Relaxed structures from a DFT study of an adlayer of tmeda on Ni-terminated δ-Ni2Si(100) (axes b < a < c)

They can include metastable forms and reference structures, such as a clean host or a free molecule. Learned potentials proposed many of the starting structures, and made any amorphous part.

A slab (C6H16N2Ni72Si36), relaxed in rev-vdW-DF2 with the first 48 atoms held:
132
Lattice="13.1821 0 0 -5.6624 11.904 0 0 0 27.5" pbc="T T F"
Ni -0.02 1.707 6
Ni 10.021 3.691 6
Ni 6.881 5.675 6
Ni 3.74 7.659 6
Ni 0.599 9.643 6
Ni -2.542 11.627 6
Ni 4.464 1.849 6.646
Ni 1.323 3.833 6.646
Ni -1.818 5.817 6.646
Ni 8.223 7.801 6.646
Ni 5.083 9.785 6.646
Ni 1.942 11.769 6.646
Si 8.826 1.8 6.872
Si 5.686 3.784 6.872
Si 2.545 5.768 6.872
Si -0.596 7.752 6.872
Si -3.737 9.736 6.872
Si 6.305 11.72 6.872
Si 2.235 1.8 7.232
Si -0.905 3.784 7.232
Si 9.136 5.768 7.232
Si 5.995 7.752 7.232
Si 2.854 9.736 7.232
Si -0.286 11.72 7.232
Ni 11.055 1.849 7.459
Ni 7.914 3.833 7.459
Ni 4.773 5.817 7.459
Ni 1.632 7.801 7.459
Ni -1.508 9.785 7.459
Ni -4.649 11.769 7.459
Ni 6.571 1.707 8.104
Ni 3.43 3.691 8.104
Ni 0.289 5.675 8.104
Ni -2.851 7.659 8.104
Ni 7.19 9.643 8.104
Ni 4.049 11.627 8.104
Ni 3.47 0.277 8.508
Ni 0.33 2.261 8.508
Ni 10.371 4.245 8.508
Ni 7.23 6.229 8.508
Ni 4.09 8.213 8.508
Ni 0.949 10.197 8.508
Ni 12.169 0.135 9.154
Ni 9.028 2.119 9.154
Ni 5.887 4.103 9.154
Ni 2.747 6.087 9.154
Ni -0.394 8.071 9.154
Ni -3.535 10.055 9.154
Si 7.816 0.181 9.331
Si 4.662 2.17 9.315
Si 1.517 4.154 9.333
Si -1.619 6.14 9.36
Si 8.428 8.123 9.363
Si 5.29 10.105 9.358
Si 1.187 0.143 9.791
Si 11.231 2.13 9.789
Si 8.089 4.105 9.789
Si 4.95 6.096 9.779
Si 1.81 8.086 9.782
Si -1.333 10.062 9.791
Ni 5.564 0.109 9.878
Ni 2.413 2.088 9.905
Ni -0.728 4.074 9.926
Ni 9.318 6.056 9.93
Ni 6.18 8.041 9.931
Ni 3.043 10.022 9.921
Ni 10.042 0.235 10.53
Ni 0.608 6.196 10.525
Ni -2.525 8.174 10.54
Ni 7.519 10.16 10.541
Ni 6.889 2.194 10.594
Ni 3.737 4.182 10.579
Ni 0.002 1.749 11.047
Ni 10.05 3.741 11.041
Ni 6.924 5.729 11.028
Ni 3.769 7.713 11.036
Ni 0.63 9.693 11.041
Ni -2.513 11.674 11.042
Ni 4.439 1.829 11.537
Ni 1.307 3.793 11.559
Ni -1.833 5.792 11.592
Ni 8.212 7.783 11.594
Ni 5.073 9.764 11.588
Ni 1.926 11.745 11.554
Si 2.233 1.792 12.228
Ni 11.022 1.816 12.217
Si 5.634 3.693 12.191
Ni 7.895 3.811 12.214
Si 2.498 5.686 12.164
Ni 4.771 5.793 12.177
Ni 1.608 7.77 12.208
Si 2.843 9.717 12.249
Ni -1.527 9.75 12.219
Ni -4.664 11.74 12.221
Si -0.303 11.709 12.161
Si 8.757 1.716 12.27
Si -0.915 3.758 12.259
Si 9.126 5.753 12.263
Si -0.65 7.666 12.33
Si 5.989 7.741 12.263
Si -3.785 9.658 12.329
Si 6.257 11.643 12.321
Ni 0.28 5.62 12.878
Ni -2.879 7.616 12.916
Ni 7.164 9.604 12.916
Ni 4.014 11.585 12.887
Ni 6.525 1.66 12.998
Ni 3.415 3.67 12.996
H 4.274 1.357 14.743
H -0.024 11.26 14.879
H 1.751 11.433 14.921
N 6.345 1.359 15.022
H 5.575 3.821 14.978
H 4.245 5.789 14.993
N 3.493 3.803 15.052
H 2.468 5.661 15.08
H 1.421 3.531 15.324
C 0.808 11.815 15.334
H 2.367 2.032 15.435
C 3.411 5.234 15.445
H 8.382 1.629 15.485
C 4.982 1.785 15.468
H 7.434 3.127 15.523
C 4.803 3.3 15.563
C 2.359 3.097 15.696
C 7.415 2.061 15.775
H 0.788 11.664 16.431
H 4.784 1.326 16.456
H 3.456 5.323 16.548
H 4.905 3.62 16.619
H 2.408 3.212 16.796
H 7.269 1.931 16.865

A slab (C6H16N2Ni72Si36), relaxed in rev-vdW-DF2 with the first 48 atoms held:
132
Lattice="13.1821 0 0 -5.6624 11.904 0 0 0 27.5" pbc="T T F"
Ni -0.02 1.707 6
Ni 10.021 3.691 6
Ni 6.881 5.675 6
Ni 3.74 7.659 6
Ni 0.599 9.643 6
Ni -2.542 11.627 6
Ni 4.464 1.849 6.646
Ni 1.323 3.833 6.646
Ni -1.818 5.817 6.646
Ni 8.223 7.801 6.646
Ni 5.083 9.785 6.646
Ni 1.942 11.769 6.646
Si 8.826 1.8 6.872
Si 5.686 3.784 6.872
Si 2.545 5.768 6.872
Si -0.596 7.752 6.872
Si -3.737 9.736 6.872
Si 6.305 11.72 6.872
Si 2.235 1.8 7.232
Si -0.905 3.784 7.232
Si 9.136 5.768 7.232
Si 5.995 7.752 7.232
Si 2.854 9.736 7.232
Si -0.286 11.72 7.232
Ni 11.055 1.849 7.459
Ni 7.914 3.833 7.459
Ni 4.773 5.817 7.459
Ni 1.632 7.801 7.459
Ni -1.508 9.785 7.459
Ni -4.649 11.769 7.459
Ni 6.571 1.707 8.104
Ni 3.43 3.691 8.104
Ni 0.289 5.675 8.104
Ni -2.851 7.659 8.104
Ni 7.19 9.643 8.104
Ni 4.049 11.627 8.104
Ni 3.47 0.277 8.508
Ni 0.33 2.261 8.508
Ni 10.371 4.245 8.508
Ni 7.23 6.229 8.508
Ni 4.09 8.213 8.508
Ni 0.949 10.197 8.508
Ni 12.169 0.135 9.154
Ni 9.028 2.119 9.154
Ni 5.887 4.103 9.154
Ni 2.747 6.087 9.154
Ni -0.394 8.071 9.154
Ni -3.535 10.055 9.154
Si 4.68 2.172 9.328
Si 1.523 4.166 9.317
Si 7.809 0.184 9.362
Si -1.617 6.141 9.353
Si 8.429 8.125 9.355
Si 5.284 10.112 9.356
Si 4.964 6.117 9.699
Si 1.198 0.158 9.787
Si 11.227 2.126 9.792
Si 8.078 4.121 9.804
Si 1.824 8.072 9.808
Si -1.331 10.059 9.791
Ni 5.558 0.098 9.919
Ni 2.444 2.129 9.885
Ni -0.729 4.072 9.907
Ni 9.314 6.052 9.92
Ni 6.177 8.043 9.913
Ni 3.032 10.017 9.93
Ni 10.033 0.228 10.535
Ni 6.904 2.207 10.527
Ni 0.6 6.193 10.526
Ni -2.535 8.168 10.533
Ni 7.513 10.155 10.525
Ni 3.845 4.341 10.74
Ni 0.014 1.758 11.046
Ni 10.039 3.731 11.045
Ni -2.513 11.676 11.04
Ni 6.756 5.674 11.091
Ni 3.796 7.525 11.109
Ni 0.626 9.671 11.051
Ni 4.443 1.845 11.544
Ni 1.329 3.819 11.527
Ni -1.833 5.783 11.58
Ni 8.186 7.726 11.572
Ni 5.025 9.724 11.574
Ni 1.912 11.737 11.591
Si 2.209 1.752 12.156
Ni 11.031 1.797 12.207
Si -0.909 3.752 12.224
Ni 7.868 3.788 12.215
Si 9.114 5.717 12.242
Ni 1.613 7.739 12.227
Si 5.954 7.705 12.195
Ni -1.549 9.744 12.206
Ni -4.687 11.711 12.208
Si -0.32 11.705 12.245
Si 8.765 1.71 12.33
Si 5.595 3.724 12.286
Si 2.542 5.662 12.294
Si -0.651 7.662 12.326
Si -3.812 9.62 12.309
Si 2.819 9.69 12.258
Si 6.231 11.607 12.308
Ni 4.789 5.809 12.848
Ni 6.513 1.671 12.891
Ni 0.28 5.61 12.879
Ni -2.894 7.59 12.894
Ni 7.137 9.567 12.873
Ni 4.004 11.56 12.899
Ni 3.338 3.558 13.056
H 7.005 7.118 14.587
H 1.111 2.229 14.75
H 7.181 5.348 14.706
H 0.919 3.996 14.878
N 5.186 6.052 14.888
H 4.917 8.149 14.86
N 2.922 3.306 15.035
H 3.212 1.214 15.051
C 6.646 6.221 15.107
H 3.427 7.237 15.148
C 1.467 3.127 15.272
H 5.393 4.024 15.336
H 4.685 2.143 15.37
H 2.705 5.346 15.409
C 4.499 7.274 15.376
C 3.607 2.099 15.566
C 4.808 4.872 15.72
C 3.326 4.524 15.791
H 6.855 6.32 16.189
H 1.273 3.023 16.357
H 4.65 7.387 16.467
H 3.425 2.006 16.654
H 5.166 5.077 16.748
H 3.047 4.367 16.853

A slab (C12H32N4Ni72Si36), relaxed in rev-vdW-DF2 with the first 48 atoms held:
156
Lattice="13.1821 0 0 -5.6624 11.904 0 0 0 27.5" pbc="T T F"
Ni -0.02 1.707 6
Ni 10.021 3.691 6
Ni 6.881 5.675 6
Ni 3.74 7.659 6
Ni 0.599 9.643 6
Ni -2.542 11.627 6
Ni 4.464 1.849 6.646
Ni 1.323 3.833 6.646
Ni -1.818 5.817 6.646
Ni 8.223 7.801 6.646
Ni 5.083 9.785 6.646
Ni 1.942 11.769 6.646
Si 8.826 1.8 6.872
Si 5.686 3.784 6.872
Si 2.545 5.768 6.872
Si -0.596 7.752 6.872
Si -3.737 9.736 6.872
Si 6.305 11.72 6.872
Si 2.235 1.8 7.232
Si -0.905 3.784 7.232
Si 9.136 5.768 7.232
Si 5.995 7.752 7.232
Si 2.854 9.736 7.232
Si -0.286 11.72 7.232
Ni 11.055 1.849 7.459
Ni 7.914 3.833 7.459
Ni 4.773 5.817 7.459
Ni 1.632 7.801 7.459
Ni -1.508 9.785 7.459
Ni -4.649 11.769 7.459
Ni 6.571 1.707 8.104
Ni 3.43 3.691 8.104
Ni 0.289 5.675 8.104
Ni -2.851 7.659 8.104
Ni 7.19 9.643 8.104
Ni 4.049 11.627 8.104
Ni 3.47 0.277 8.508
Ni 0.33 2.261 8.508
Ni 10.371 4.245 8.508
Ni 7.23 6.229 8.508
Ni 4.09 8.213 8.508
Ni 0.949 10.197 8.508
Ni 12.169 0.135 9.154
Ni 9.028 2.119 9.154
Ni 5.887 4.103 9.154
Ni 2.747 6.087 9.154
Ni -0.394 8.071 9.154
Ni -3.535 10.055 9.154
Si 7.813 0.182 9.336
Si 4.664 2.17 9.322
Si 1.52 4.153 9.336
Si -1.609 6.134 9.336
Si 8.423 8.122 9.322
Si 5.28 10.105 9.336
Si 1.188 0.143 9.781
Si 11.232 2.136 9.784
Si 8.089 4.103 9.791
Si 4.947 6.095 9.781
Si 1.809 8.088 9.784
Si -1.334 10.055 9.791
Ni 5.563 0.108 9.884
Ni 2.415 2.09 9.91
Ni -0.722 4.072 9.926
Ni 9.323 6.061 9.883
Ni 6.175 8.041 9.91
Ni 3.038 10.024 9.926
Ni 10.039 0.245 10.52
Ni 0.617 6.197 10.52
Ni 6.894 2.199 10.598
Ni 3.743 4.19 10.586
Ni -2.529 8.151 10.598
Ni 7.502 10.142 10.586
Ni 0.002 1.756 11.042
Ni 10.053 3.744 11.041
Ni 6.923 5.729 11.028
Ni 3.762 7.708 11.042
Ni 0.631 9.696 11.041
Ni -2.499 11.681 11.028
Ni 4.447 1.84 11.546
Ni 8.207 7.792 11.546
Ni 1.314 3.803 11.564
Ni -1.828 5.798 11.563
Ni 5.074 9.755 11.564
Ni 1.932 11.751 11.563
Si 2.242 1.804 12.233
Ni 11.025 1.825 12.226
Si 5.641 3.704 12.204
Ni 7.903 3.817 12.229
Si 2.504 5.696 12.177
Ni 4.778 5.803 12.196
Si 9.126 5.769 12.171
Ni 1.602 7.777 12.226
Si 6.002 7.756 12.234
Si -3.781 9.655 12.204
Ni -1.52 9.769 12.229
Si 6.263 11.648 12.177
Si -0.296 11.721 12.172
Ni -4.644 11.755 12.196
Si 8.762 1.719 12.289
Si -0.91 3.766 12.263
Si -0.661 7.671 12.29
Si 2.849 9.718 12.263
Ni 0.276 5.63 12.868
Ni 4.036 11.583 12.868
Ni 6.534 1.673 13.005
Ni 3.419 3.677 13.003
Ni -2.889 7.624 13.005
Ni 7.179 9.629 13.003
H 4.299 1.362 14.748
H 8.054 7.316 14.747
H 9.444 5.322 14.884
H -1.969 5.517 14.938
H 0.036 11.276 14.889
H 1.804 11.48 14.94
N 6.366 1.385 15.043
H 5.563 3.834 14.988
H 4.206 5.788 15.015
N -3.061 7.33 15.042
H -3.855 9.782 14.987
H -5.204 11.741 15.01
N 3.486 3.795 15.072
H 2.434 5.636 15.098
N 7.25 9.751 15.072
H 6.206 11.597 15.097
H 1.418 3.49 15.319
H 5.181 9.455 15.322
H 2.387 2.007 15.431
C 10.264 5.886 15.351
H 6.144 7.968 15.436
C 0.854 11.845 15.354
H 8.398 1.693 15.486
C 4.997 1.794 15.482
H 7.422 3.172 15.531
C 3.381 5.221 15.469
H -1.028 7.629 15.488
C 8.754 7.744 15.481
H -1.998 9.111 15.536
C 7.152 11.178 15.467
C 4.8 3.307 15.579
C 8.562 9.258 15.579
C 2.358 3.07 15.701
C 6.12 9.031 15.704
C 7.426 2.106 15.787
C -1.999 8.045 15.789
H 10.24 5.73 16.449
H 4.797 1.33 16.47
H 8.552 7.281 16.469
H 0.831 11.692 16.452
H 4.903 3.627 16.637
H 3.422 5.31 16.574
H -4.515 9.578 16.637
H 7.196 11.268 16.572
H 2.394 3.177 16.804
H 6.158 9.141 16.807
H 7.292 1.976 16.88
H -2.134 7.913 16.882

A slab (C12H32N4Ni72Si36), relaxed in rev-vdW-DF2 with the first 48 atoms held:
156
Lattice="13.1821 0 0 -5.6624 11.904 0 0 0 27.5" pbc="T T F"
Ni -0.02 1.707 6
Ni 10.021 3.691 6
Ni 6.881 5.675 6
Ni 3.74 7.659 6
Ni 0.599 9.643 6
Ni -2.542 11.627 6
Ni 4.464 1.849 6.646
Ni 1.323 3.833 6.646
Ni -1.818 5.817 6.646
Ni 8.223 7.801 6.646
Ni 5.083 9.785 6.646
Ni 1.942 11.769 6.646
Si 8.826 1.8 6.872
Si 5.686 3.784 6.872
Si 2.545 5.768 6.872
Si -0.596 7.752 6.872
Si -3.737 9.736 6.872
Si 6.305 11.72 6.872
Si 2.235 1.8 7.232
Si -0.905 3.784 7.232
Si 9.136 5.768 7.232
Si 5.995 7.752 7.232
Si 2.854 9.736 7.232
Si -0.286 11.72 7.232
Ni 11.055 1.849 7.459
Ni 7.914 3.833 7.459
Ni 4.773 5.817 7.459
Ni 1.632 7.801 7.459
Ni -1.508 9.785 7.459
Ni -4.649 11.769 7.459
Ni 6.571 1.707 8.104
Ni 3.43 3.691 8.104
Ni 0.289 5.675 8.104
Ni -2.851 7.659 8.104
Ni 7.19 9.643 8.104
Ni 4.049 11.627 8.104
Ni 3.47 0.277 8.508
Ni 0.33 2.261 8.508
Ni 10.371 4.245 8.508
Ni 7.23 6.229 8.508
Ni 4.09 8.213 8.508
Ni 0.949 10.197 8.508
Ni 12.169 0.135 9.154
Ni 9.028 2.119 9.154
Ni 5.887 4.103 9.154
Ni 2.747 6.087 9.154
Ni -0.394 8.071 9.154
Ni -3.535 10.055 9.154
Si 7.809 0.183 9.321
Si 4.66 2.174 9.336
Si 1.527 4.148 9.336
Si -1.614 6.135 9.321
Si 8.42 8.126 9.336
Si 5.287 10.1 9.336
Si 1.197 0.148 9.783
Si 11.231 2.126 9.78
Si 8.082 4.107 9.791
Si 4.957 6.101 9.783
Si 1.809 8.078 9.78
Si -1.34 10.059 9.791
Ni 5.56 0.111 9.882
Ni 2.417 2.09 9.926
Ni -0.721 4.07 9.911
Ni 9.32 6.063 9.882
Ni 6.176 8.042 9.926
Ni 3.039 10.022 9.912
Ni 3.761 4.211 10.52
Ni 7.521 10.163 10.52
Ni 10.028 0.22 10.585
Ni 6.876 2.21 10.598
Ni 0.606 6.172 10.585
Ni -2.547 8.162 10.598
Ni 0.016 1.748 11.042
Ni 10.051 3.754 11.028
Ni 6.915 5.726 11.041
Ni 3.775 7.7 11.042
Ni 0.629 9.706 11.028
Ni -2.507 11.678 11.041
Ni -1.818 5.798 11.546
Ni 1.942 11.75 11.546
Ni 4.45 1.832 11.563
Ni 1.3 3.814 11.564
Ni 8.21 7.784 11.563
Ni 5.059 9.766 11.565
Si 8.773 1.726 12.201
Ni 11.04 1.85 12.193
Si -0.903 3.793 12.237
Ni 7.903 3.816 12.231
Si 2.5 5.701 12.174
Ni 4.766 5.779 12.225
Si 9.14 5.759 12.167
Si -0.65 7.678 12.202
Ni 1.618 7.802 12.193
Si 2.857 9.746 12.237
Ni -1.519 9.768 12.231
Ni -4.657 11.731 12.225
Si -0.282 11.711 12.167
Si 6.26 11.653 12.174
Si 2.221 1.788 12.262
Si 5.64 3.689 12.293
Si 5.981 7.74 12.262
Si -3.782 9.641 12.293
Ni 3.395 3.661 12.869
Ni 7.155 9.613 12.869
Ni 6.554 1.655 13.005
Ni 0.284 5.663 13.003
Ni -2.868 7.607 13.005
Ni 4.045 11.616 13.003
H -2.168 5.45 14.742
H 1.593 11.403 14.742
H 4.247 1.535 14.93
H 8.615 5.815 14.873
H 8.007 7.488 14.93
H -0.806 11.767 14.874
N 6.356 1.359 15.041
H 11.256 1.385 14.989
H 8.904 1.728 14.978
N -3.066 7.311 15.041
H 1.834 7.332 14.992
H -0.518 7.677 14.979
H 2.489 5.679 15.091
N 0.371 5.799 15.07
H 6.25 11.637 15.091
N 4.132 11.755 15.07
C 4.997 0.847 15.344
H 1.021 3.814 15.331
C 8.756 6.799 15.343
H 4.784 9.771 15.333
C 7.331 0.315 15.478
C 11.119 0.399 15.456
H 7.482 3.098 15.546
H 5.724 3.313 15.492
H -0.739 4.023 15.45
C -2.092 6.265 15.478
C 1.696 6.345 15.457
H -1.939 9.049 15.547
H -3.697 9.265 15.492
H 3.024 9.978 15.453
C 8.773 0.812 15.574
C -0.649 6.761 15.574
C 0.227 4.472 15.712
C 3.99 10.428 15.713
C 6.525 2.625 15.794
C -2.897 8.576 15.794
H 4.865 0.753 16.44
H 8.624 6.705 16.44
H -2.418 5.878 16.465
H 1.343 11.833 16.466
H 11.183 0.489 16.56
H 9.015 1.052 16.631
H 1.76 6.434 16.561
H -0.408 7 16.631
H 0.313 4.562 16.814
H 4.076 10.519 16.815
H 6.462 2.441 16.885
H -2.96 8.391 16.885

A slab (C12H32N4Ni72Si36), relaxed in rev-vdW-DF2 with the first 48 atoms held:
156
Lattice="13.1821 0 0 -5.6624 11.904 0 0 0 27.5" pbc="T T F"
Ni -0.02 1.707 6
Ni 10.021 3.691 6
Ni 6.881 5.675 6
Ni 3.74 7.659 6
Ni 0.599 9.643 6
Ni -2.542 11.627 6
Ni 4.464 1.849 6.646
Ni 1.323 3.833 6.646
Ni -1.818 5.817 6.646
Ni 8.223 7.801 6.646
Ni 5.083 9.785 6.646
Ni 1.942 11.769 6.646
Si 8.826 1.8 6.872
Si 5.686 3.784 6.872
Si 2.545 5.768 6.872
Si -0.596 7.752 6.872
Si -3.737 9.736 6.872
Si 6.305 11.72 6.872
Si 2.235 1.8 7.232
Si -0.905 3.784 7.232
Si 9.136 5.768 7.232
Si 5.995 7.752 7.232
Si 2.854 9.736 7.232
Si -0.286 11.72 7.232
Ni 11.055 1.849 7.459
Ni 7.914 3.833 7.459
Ni 4.773 5.817 7.459
Ni 1.632 7.801 7.459
Ni -1.508 9.785 7.459
Ni -4.649 11.769 7.459
Ni 6.571 1.707 8.104
Ni 3.43 3.691 8.104
Ni 0.289 5.675 8.104
Ni -2.851 7.659 8.104
Ni 7.19 9.643 8.104
Ni 4.049 11.627 8.104
Ni 3.47 0.277 8.508
Ni 0.33 2.261 8.508
Ni 10.371 4.245 8.508
Ni 7.23 6.229 8.508
Ni 4.09 8.213 8.508
Ni 0.949 10.197 8.508
Ni 12.169 0.135 9.154
Ni 9.028 2.119 9.154
Ni 5.887 4.103 9.154
Ni 2.747 6.087 9.154
Ni -0.394 8.071 9.154
Ni -3.535 10.055 9.154
Si 7.803 0.187 9.321
Si 4.659 2.168 9.337
Si 1.527 4.147 9.337
Si -1.613 6.135 9.321
Si 8.421 8.127 9.333
Si 5.292 10.104 9.334
Si 1.191 0.147 9.79
Si 11.23 2.118 9.791
Si 8.088 4.109 9.782
Si 4.955 6.105 9.778
Si 1.807 8.077 9.783
Si -1.341 10.059 9.791
Ni 5.554 0.104 9.908
Ni 2.416 2.085 9.93
Ni -0.721 4.068 9.906
Ni 9.321 6.063 9.883
Ni 6.179 8.043 9.921
Ni 3.042 10.03 9.882
Ni 3.759 4.212 10.515
Ni 7.518 10.163 10.524
Ni 10.033 0.218 10.599
Ni 6.878 2.204 10.585
Ni 0.606 6.166 10.586
Ni -2.542 8.162 10.599
Ni 0.006 1.745 11.047
Ni 10.062 3.743 11.029
Ni 6.911 5.73 11.039
Ni 3.775 7.71 11.038
Ni 0.629 9.702 11.029
Ni -2.518 11.667 11.047
Ni -1.821 5.796 11.544
Ni 1.924 11.757 11.544
Ni 4.447 1.814 11.566
Ni 1.299 3.802 11.565
Ni 8.217 7.786 11.558
Ni 5.072 9.772 11.558
Si 8.777 1.717 12.209
Ni 11.038 1.837 12.233
Si 5.639 3.702 12.185
Si -0.909 3.782 12.225
Ni 7.911 3.814 12.197
Si 2.49 5.689 12.187
Ni 4.755 5.789 12.217
Si 9.141 5.76 12.17
Si -0.648 7.671 12.211
Ni 1.616 7.789 12.199
Si 2.845 9.736 12.168
Ni -1.51 9.766 12.231
Ni -4.673 11.732 12.235
Si -0.285 11.717 12.229
Si 2.223 1.779 12.27
Si 5.988 7.739 12.252
Si -3.776 9.65 12.282
Si 6.244 11.646 12.284
Ni 3.406 3.652 12.859
Ni 7.165 9.602 12.876
Ni 6.555 1.682 13.002
Ni 0.272 5.645 13.001
Ni -2.866 7.613 13.004
Ni 4.013 11.591 13.004
H -2.227 5.446 14.734
H 1.775 11.253 14.736
H 8.566 5.9 14.872
H 8.021 7.593 14.937
H 3.184 9.276 14.866
H 4.95 9.485 14.929
H 8.685 1.827 14.997
H 7.319 3.77 15.039
N -3.061 7.335 15.04
H -0.496 7.615 15.007
N 3.84 11.287 15.039
N 6.608 1.775 15.072
H 5.546 3.611 15.108
H 2.434 5.502 15.113
N 0.324 5.706 15.072
H 1.843 7.181 15.061
H 4.54 1.459 15.308
H 0.896 3.692 15.291
C 8.745 6.875 15.347
C 3.996 9.843 15.341
H -0.856 3.96 15.381
H -0.149 11.883 15.405
H 10.551 1.171 15.541
C 6.492 3.197 15.482
C 1.663 6.187 15.492
C -2.125 6.253 15.475
H -1.872 9.035 15.534
H -3.621 9.31 15.492
H 5.869 11.601 15.491
C 2.467 11.685 15.475
C 7.923 1.292 15.582
C -0.666 6.695 15.586
C 5.481 1.038 15.688
C 0.119 4.368 15.674
C 10.557 0.105 15.791
C -2.842 8.595 15.789
H 8.613 6.782 16.444
H 3.968 9.681 16.437
H -2.47 5.871 16.458
H 2.266 11.214 16.459
H 8.02 1.605 16.642
H 6.526 3.276 16.588
H 1.717 6.238 16.599
H -0.423 6.908 16.648
H 5.513 1.132 16.793
H 0.186 4.426 16.779
H -2.905 8.415 16.881
H 4.757 11.871 16.883

A slab (C18H48N6Ni72Si36), relaxed in rev-vdW-DF2 with the first 48 atoms held:
180
Lattice="13.1821 0 0 -5.6624 11.904 0 0 0 27.5" pbc="T T F"
Ni -0.02 1.707 6
Ni 10.021 3.691 6
Ni 6.881 5.675 6
Ni 3.74 7.659 6
Ni 0.599 9.643 6
Ni -2.542 11.627 6
Ni 4.464 1.849 6.646
Ni 1.323 3.833 6.646
Ni -1.818 5.817 6.646
Ni 8.223 7.801 6.646
Ni 5.083 9.785 6.646
Ni 1.942 11.769 6.646
Si 8.826 1.8 6.872
Si 5.686 3.784 6.872
Si 2.545 5.768 6.872
Si -0.596 7.752 6.872
Si -3.737 9.736 6.872
Si 6.305 11.72 6.872
Si 2.235 1.8 7.232
Si -0.905 3.784 7.232
Si 9.136 5.768 7.232
Si 5.995 7.752 7.232
Si 2.854 9.736 7.232
Si -0.286 11.72 7.232
Ni 11.055 1.849 7.459
Ni 7.914 3.833 7.459
Ni 4.773 5.817 7.459
Ni 1.632 7.801 7.459
Ni -1.508 9.785 7.459
Ni -4.649 11.769 7.459
Ni 6.571 1.707 8.104
Ni 3.43 3.691 8.104
Ni 0.289 5.675 8.104
Ni -2.851 7.659 8.104
Ni 7.19 9.643 8.104
Ni 4.049 11.627 8.104
Ni 3.47 0.277 8.508
Ni 0.33 2.261 8.508
Ni 10.371 4.245 8.508
Ni 7.23 6.229 8.508
Ni 4.09 8.213 8.508
Ni 0.949 10.197 8.508
Ni 12.169 0.135 9.154
Ni 9.028 2.119 9.154
Ni 5.887 4.103 9.154
Ni 2.747 6.087 9.154
Ni -0.394 8.071 9.154
Ni -3.535 10.055 9.154
Si 7.8 0.189 9.336
Si 4.665 2.163 9.304
Si 1.519 4.148 9.312
Si -1.611 6.13 9.338
Si 8.433 8.133 9.343
Si 5.294 10.118 9.349
Si 1.2 0.167 9.722
Si 11.233 2.107 9.809
Si 8.101 4.113 9.773
Si 4.971 6.128 9.759
Si 1.808 8.088 9.769
Si -1.351 10.062 9.805
Ni 5.545 0.097 9.91
Ni 2.419 2.088 9.895
Ni -0.726 4.054 9.915
Ni 9.329 6.065 9.891
Ni 6.204 8.08 9.918
Ni 3.043 10.039 9.881
Ni 3.763 4.221 10.485
Ni 10.013 0.23 10.633
Ni 6.885 2.201 10.564
Ni 0.602 6.161 10.563
Ni -2.524 8.15 10.618
Ni 7.584 10.279 10.656
Ni 10.08 3.739 11.036
Ni 6.916 5.745 11.027
Ni 3.792 7.719 11.024
Ni 0.626 9.715 11.031
Ni 0.007 1.616 11.09
Ni -2.657 11.614 11.101
Ni 4.426 1.785 11.517
Ni 1.282 3.758 11.529
Ni -1.79 5.78 11.575
Ni 8.241 7.788 11.572
Ni 5.059 9.784 11.579
Ni 1.895 11.783 11.571
Si 5.624 3.717 12.06
Si 2.508 5.668 12.07
Ni 1.633 7.789 12.149
Si 2.213 1.737 12.185
Si 8.764 1.724 12.248
Ni 7.917 3.83 12.16
Ni 4.753 5.787 12.204
Si 9.166 5.776 12.179
Si -0.63 7.665 12.206
Si 5.983 7.714 12.219
Si 2.841 9.759 12.159
Si -0.318 11.727 12.242
Ni 11.03 1.833 12.28
Si -0.889 3.76 12.254
Si -3.777 9.662 12.257
Ni -1.507 9.761 12.255
Si 6.223 11.642 12.268
Ni -4.699 11.747 12.729
Ni 3.399 3.626 12.799
Ni 7.136 9.543 12.921
Ni 6.497 1.771 12.972
Ni 0.373 5.631 12.978
Ni -2.83 7.608 13.064
Ni 3.955 11.593 13.098
H -1.697 5.355 14.627
H 6.541 9.668 14.606
H 1.308 11.671 14.568
H -0.068 1.925 14.687
H 1.705 2.092 14.681
H 2.075 7.483 14.687
N 1.001 0.111 14.838
H 3.087 0.267 14.78
H 7.498 4.035 14.776
H 2.205 9.536 14.76
H 5.729 4.174 14.882
H 9.114 5.433 14.897
H 2.865 5.91 14.914
H -0.291 7.673 14.929
H 8.553 1.93 15.048
N 6.486 2.199 15.013
N 0.75 5.877 15.025
H -3.164 10.528 14.999
C 0.865 1.547 15.132
H 8.293 6.998 15.077
H 3.945 9.297 15.058
H 4.396 2.232 15.197
N -2.773 7.073 15.157
N 3.264 11.298 15.209
H 6.505 11.863 15.239
C 6.605 3.647 15.286
C 2.044 6.552 15.266
H 8.201 9.352 15.259
C -3.334 11.568 15.293
C 7.606 0.022 15.433
H 1.626 4.022 15.405
C -1.692 6.099 15.442
C 9.13 6.388 15.438
H 5.499 7.962 15.364
C 3.055 9.847 15.382
H 5.134 0.639 15.496
C -0.32 6.756 15.538
C 7.246 9.864 15.47
C 7.677 1.533 15.587
H -0.148 4.042 15.59
C 7.421 11.374 15.595
C 5.251 1.716 15.661
C 0.773 4.607 15.769
H -1.773 8.825 15.831
H 10.221 0.855 16.064
C -2.634 8.202 16.099
H -3.532 8.819 16.061
H 0.858 1.716 16.23
H 2.166 6.763 16.349
H 1.499 11.473 16.346
C 4.187 11.747 16.274
H 6.68 3.822 16.38
H -1.932 5.586 16.398
C 5.915 8.01 16.381
H 2.831 9.611 16.444
H 5.021 11.042 16.35
H -3.232 11.686 16.394
H 9.026 6.192 16.526
H 6.636 7.173 16.483
H -0.09 7.026 16.591
N 6.523 9.315 16.629
H 7.768 1.817 16.658
H 7.552 11.645 16.663
H 5.271 1.927 16.751
H 0.892 4.795 16.857
H -2.519 7.828 17.137
H 5.102 7.839 17.107
H 3.664 11.743 17.253
H 8.087 8.506 17.859
C 7.289 9.28 17.867
H 7.755 10.252 18.075
H 6.61 9.048 18.703
